Relaxed surfaces of TbAl4Ag8 (I4/mmm)

Miller indices refer to the conventional cell with roughly a = 9.2 Å, c = 5.5 Å. A slab's termination, or an adsorbate's site, needn't be the most stable one. Unless it was free, the lattice is the bulk crystal's, which may come from another functional.

A (101) slab (24 Ag, 12 Al and 3 Tb atoms), relaxed in r2SCAN with the first 13 atoms held:
39
Lattice="7.1528 0 0 1.0224 7.0794 0 0 0 28.1215" pbc="T T F"
Al 2.933 0.741 12.374
Ag 5.619 1.769 12.374
Al 1.153 2.797 12.374
Ag 2.554 5.309 12.374
Tb 6.13 5.309 12.374
Ag 3.757 3.253 13.683
Al 0.13 0.113 14.035
Ag 4.597 0.884 14.715
Ag 6.459 2.863 14.715
Ag 1.532 4.423 14.715
Ag 3.757 5.984 14.715
Al 1.91 1.654 15.395
Ag 6.459 5.594 15.748
Ag 3.396 0.262 7.669
Ag 0.745 3.323 7.669
Al 4.917 2.47 8.021
Al 3.147 4.514 8.021
Tb 0.025 0.021 8.075
Ag 5.785 5.009 8.627
Al 2.186 1.893 9.473
Ag 4.928 0.517 10.031
Ag 1.216 4.804 10.031
Ag 6.625 2.753 10.08
Ag 3.671 6.164 10.08
Al 3.966 3.434 10.751
Ag 0.431 0.374 11.134
Al 6.321 1.059 16.798
Al 1.951 6.104 16.798
Tb 4.083 3.535 16.92
Ag 3.512 0.183 17.073
Ag 0.683 3.45 17.073
Al 6.041 5.231 18.697
Ag 1.974 1.709 18.949
Ag 6.434 2.561 19.201
Ag 3.455 6.002 19.201
Al 8.135 7.045 19.286
Ag 4.578 0.652 19.583
Ag 1.299 4.438 19.583
Ag 3.94 3.412 19.916

A (101) slab (48 Ag, 24 Al and 6 Tb atoms), relaxed in r2SCAN with the first 30 atoms held:
78
Lattice="7.1528 0 0 -2.0449 14.1588 0 0 0 29.4308" pbc="T T F"
Ag 4.779 2.056 12.374
Ag 3.757 9.135 12.374
Al 1.153 5.196 12.726
Al 0.13 12.275 12.726
Ag 2.554 0.885 13.406
Ag 0.329 2.446 13.406
Ag 5.619 4.425 13.406
Ag 3.757 6.404 13.406
Ag 1.532 7.965 13.406
Ag -0.693 9.525 13.406
Ag 4.597 11.504 13.406
Ag 2.734 13.483 13.406
Al 2.933 3.654 14.086
Al 1.91 10.734 14.086
Ag -0.693 6.794 14.439
Ag -1.716 13.874 14.439
Ag 1.532 1.771 15.748
Tb 5.108 1.771 15.748
Al 0.13 4.283 15.748
Ag 4.597 5.31 15.748
Al 1.91 6.338 15.748
Ag 0.509 8.85 15.748
Tb 4.086 8.85 15.748
Al -0.892 11.362 15.748
Ag 3.574 12.39 15.748
Al 0.888 13.418 15.748
Ag 2.734 3.826 17.057
Ag 1.712 10.906 17.057
Al -0.892 6.967 17.41
Al -1.915 14.046 17.41
Ag -0.206 3.217 8.306
Ag 2.879 6.826 8.281
Ag 5.439 7.71 8.344
Ag -1.264 10.389 8.293
Ag 6.194 0.605 8.568
Ag 0.339 5.908 8.875
Ag -0.754 13.046 8.924
Ag 4.85 4.991 9.018
Ag 0.878 8.697 9.018
Ag 1.894 1.541 9.064
Al 2.283 4.206 9.136
Ag 3.719 12.077 9.091
Al 1.142 11.364 9.356
Al 3.525 9.347 9.574
Al 4.499 2.368 9.654
Ag 1.602 13.992 10.624
Ag 2.327 6.941 10.949
Ag -0.379 3.831 10.964
Ag -1.424 10.834 10.974
Tb 7.041 0.107 11.348
Tb 5.982 7.21 11.262
Al 2.135 2.581 11.446
Al 3.868 4.613 11.444
Al 1.113 9.638 11.47
Al 2.84 11.669 11.491
Ag 0.337 2.634 17.967
Ag 3.547 6.324 18
Ag -0.611 9.75 18.009
Ag 2.531 13.39 18.01
Ag 4.346 11.275 18.12
Ag 2.742 1.204 18.15
Ag 5.353 4.242 18.241
Ag 1.681 8.228 18.179
Al 0.917 5.373 18.562
Al -0.102 12.481 18.591
Ag 4.398 8.649 19.33
Ag 5.342 1.499 19.404
Al 0.87 1.002 20.135
Tb 2.979 3.593 20.122
Tb 2.062 10.632 20.081
Al 4.224 13.125 20.131
Al 5.091 6.135 20.218
Al -0.174 8.289 20.245
Ag -0.24 3.504 20.533
Ag -1.28 10.916 20.481
Ag 1.271 13.866 20.462
Ag 2.546 6.966 20.552
Ag 0.219 5.987 21.419

A (001) slab (32 Ag, 16 Al and 4 Tb atoms), relaxed in r2SCAN with the first 22 atoms held:
52
Lattice="9.3648 0 0 0 9.3648 0 0 0 26.1972" pbc="T T F"
Ag 2.065 0 11.746
Ag 7.3 0 11.746
Al 4.682 1.36 11.746
Ag 0 2.065 11.746
Al 1.36 4.682 11.746
Tb 4.682 4.682 11.746
Al 8.005 4.682 11.746
Ag 0 7.3 11.746
Al 4.682 8.005 11.746
Ag 2.341 2.341 13.099
Ag 7.024 2.341 13.099
Ag 2.341 7.024 13.099
Ag 7.024 7.024 13.099
Tb 0 0 14.451
Al 3.323 0 14.451
Al 6.042 0 14.451
Ag 4.682 2.618 14.451
Al 0 3.323 14.451
Ag 2.618 4.682 14.451
Ag 6.747 4.682 14.451
Al 0 6.042 14.451
Ag 4.682 6.747 14.451
Ag 1.639 1.782 7.857
Ag 7.726 1.782 7.857
Ag 4.682 2.265 8.769
Ag 3.231 4.712 8.977
Ag 6.134 4.712 8.977
Ag 4.682 7.126 9.012
Al 3.296 0.03 9.325
Al 6.069 0.03 9.325
Al 0 3.277 9.343
Al 0 5.847 9.456
Tb 0 9.263 9.472
Ag 2.255 6.998 10.203
Ag 7.109 6.998 10.203
Ag 2.448 2.506 10.399
Ag 6.917 2.506 10.399
Ag 2.234 7.189 15.798
Ag 7.13 7.189 15.798
Ag 2.427 2.315 15.994
Ag 6.938 2.315 15.994
Al 4.682 1.165 16.741
Tb 4.682 4.58 16.726
Al 1.386 4.712 16.873
Al 7.979 4.712 16.873
Al 4.682 7.959 16.854
Ag 1.452 0.03 17.22
Ag 7.913 0.03 17.22
Ag 0 2.444 17.186
Ag 0 6.948 17.428
Ag 3.043 6.464 18.34
Ag 6.321 6.464 18.34

A (112) slab (40 Ag, 20 Al and 5 Tb atoms), relaxed in r2SCAN with the first 26 atoms held:
65
Lattice="7.1528 0 0 0 13.2438 0 0 0 27.8979" pbc="T T F"
Ag 4.779 1.46 11.593
Ag 4.779 11.784 11.593
Ag 2.554 0 12.145
Ag 2.554 6.622 12.145
Tb 6.13 6.622 12.145
Ag 0.329 1.46 12.697
Ag 0.329 11.784 12.697
Al 1.153 4.272 13.034
Al 1.153 8.972 13.034
Ag 5.619 3.311 13.397
Ag 5.619 9.933 13.397
Al 2.933 2.35 13.761
Al 2.933 10.894 13.761
Ag 3.757 5.162 14.097
Ag 3.757 8.082 14.097
Ag 1.532 0 14.649
Tb 5.108 0 14.649
Ag 1.532 6.622 14.649
Ag 6.459 5.162 15.201
Ag 6.459 8.082 15.201
Al 0.13 2.35 15.537
Al 0.13 10.894 15.537
Ag 4.597 3.311 15.901
Ag 4.597 9.933 15.901
Al 1.91 4.272 16.264
Al 1.91 8.972 16.264
Ag 2.064 1.772 8.421
Ag 6.429 2.358 8.381
Ag 0.612 10.295 8.531
Ag 2.723 12.071 8.485
Ag 5.614 8.404 8.845
Al 3.071 9.273 8.802
Al 5.194 11.082 8.938
Al 4.413 0.67 9.07
Al 4.161 3.606 9.072
Ag 6.283 5.601 9.125
Ag 3.758 6.605 9.658
Ag 1.086 7.603 9.746
Ag 1.733 4.751 9.909
Tb 0.128 13.163 9.968
Ag 6.633 3.508 10.879
Al 2.143 10.824 10.922
Al 2.165 2.34 10.953
Ag 6.732 9.703 10.985
Al 3.957 8.933 11.444
Al 3.902 4.316 11.636
Ag 2.725 1.505 16.641
Ag 2.725 11.742 16.644
Tb 4.147 6.633 16.844
Ag 0.294 0.001 16.967
Ag 0.677 6.624 17.23
Al 6.178 4.214 17.837
Ag 5.337 1.515 17.939
Al 6.169 9.04 17.853
Ag 5.344 11.729 17.938
Al 0.915 2.321 18.472
Ag 3.565 3.784 18.487
Ag 3.545 9.496 18.493
Al 0.91 10.926 18.496
Tb 3.002 13.234 19.208
Ag 1.141 4.841 19.252
Ag 5.933 6.626 19.258
Ag 1.138 8.4 19.258
Ag 3.226 6.621 19.613
Ag 7.053 0.003 19.666

A (211) slab (64 Ag, 32 Al and 8 Tb atoms), relaxed in r2SCAN with the first 40 atoms held:
104
Lattice="7.1528 0 0 1.0182 20.0261 0 0 0 28.6614" pbc="T T F"
Al 2.175 2.22 12.212
Al 6.261 12.233 12.212
Al 1.153 5.37 12.426
Al 5.238 15.383 12.426
Ag 3.757 6.756 12.461
Ag 7.842 16.769 12.461
Ag 6.459 7.584 13.191
Ag 3.392 17.597 13.191
Tb 0 0 13.387
Ag 3.576 0 13.387
Ag 5.619 5.007 13.387
Ag 0.509 10.013 13.387
Tb 4.086 10.013 13.387
Ag 2.552 15.02 13.387
Ag 4.779 2.429 13.583
Ag 1.712 12.442 13.583
Ag 0.329 3.257 14.313
Al 2.933 4.643 14.349
Ag 4.415 13.27 14.313
Al 7.018 14.656 14.349
Al 1.91 7.793 14.562
Al 5.996 17.806 14.562
Ag 2.554 1.878 15.043
Ag 4.597 6.884 15.043
Ag 6.64 11.891 15.043
Ag 1.529 16.898 15.043
Al 7.283 5.976 15.524
Al 4.216 15.989 15.524
Al 6.261 9.126 15.737
Al 3.193 19.139 15.737
Ag 4.779 0.499 15.773
Ag 1.712 10.512 15.773
Ag 0.329 1.326 16.503
Ag 4.415 11.34 16.503
Ag 1.532 3.756 16.698
Tb 5.108 3.756 16.698
Ag 3.574 8.762 16.698
Tb 2.041 13.769 16.698
Ag 5.617 13.769 16.698
Ag 7.66 18.775 16.698
Ag 0.927 6.182 7.77
Al 3.473 7.393 8.134
Al 2.808 10.126 8.221
Ag 3.537 4.66 8.289
Ag 5.608 8.901 8.277
Ag 3.45 19.312 8.517
Al 7.439 10.962 8.586
Al 4.997 0.151 8.754
Al 5.358 17.557 8.821
Ag 4.549 14.595 8.862
Al 0.96 8.423 9.053
Ag 2.284 12.798 9.121
Ag 5.392 2.903 9.199
Ag 0.929 3.821 9.286
Al 2.899 1.968 9.388
Ag 4.681 11.384 9.437
Ag 0.361 1.117 9.568
Ag 6.713 13.126 9.69
Ag 7.808 18.529 9.941
Ag 6.789 15.864 10.073
Ag 2.318 6.087 10.199
Tb 5.945 6.231 10.185
Tb 2.861 16.427 10.366
Ag 3.804 8.814 10.487
Ag 6.396 9.709 10.955
Al 1.903 10.915 11.091
Ag 3.051 19.588 11.161
Al 4.834 1.042 11.281
Al 3.92 4.051 11.306
Ag 3.809 13.244 11.465
Al 1.09 14.037 11.485
Ag 5.556 18.141 11.541
Ag 6.77 3.06 11.647
Ag 1.471 8.156 11.689
Ag 2.747 6.142 16.851
Ag 7.067 15.998 17.005
Al 5.14 17.856 17.3
Al 0.989 8.299 17.489
Ag 5.659 7.036 17.573
Al 7.084 11.457 17.59
Ag 2.618 16.824 17.558
Al 2.733 1.755 18.022
Al 5.333 9.653 18.426
Ag 2.39 10.484 18.49
Al 2.869 19.314 18.466
Ag 0.791 5.921 18.797
Ag 4.986 15.388 18.786
Ag 5.535 19.86 18.834
Al 4.565 12.654 19.022
Al 0.419 3.295 19.079
Ag 2.942 4.262 19.144
Ag 7.155 13.737 19.233
Ag 7.107 0.693 19.264
Ag 5.024 2.467 19.42
Ag 5.485 5.177 19.645
Tb 7.438 17.415 19.574
Tb 3.305 7.46 19.662
Ag 2.425 15.067 19.7
Ag 4.063 17.606 19.949
Ag 6.77 8.181 20.012
Al 6.811 11.188 20.267
Ag 2.184 12.429 20.378
Ag 4.309 10.414 20.683
Ag 1.646 9.72 21.144
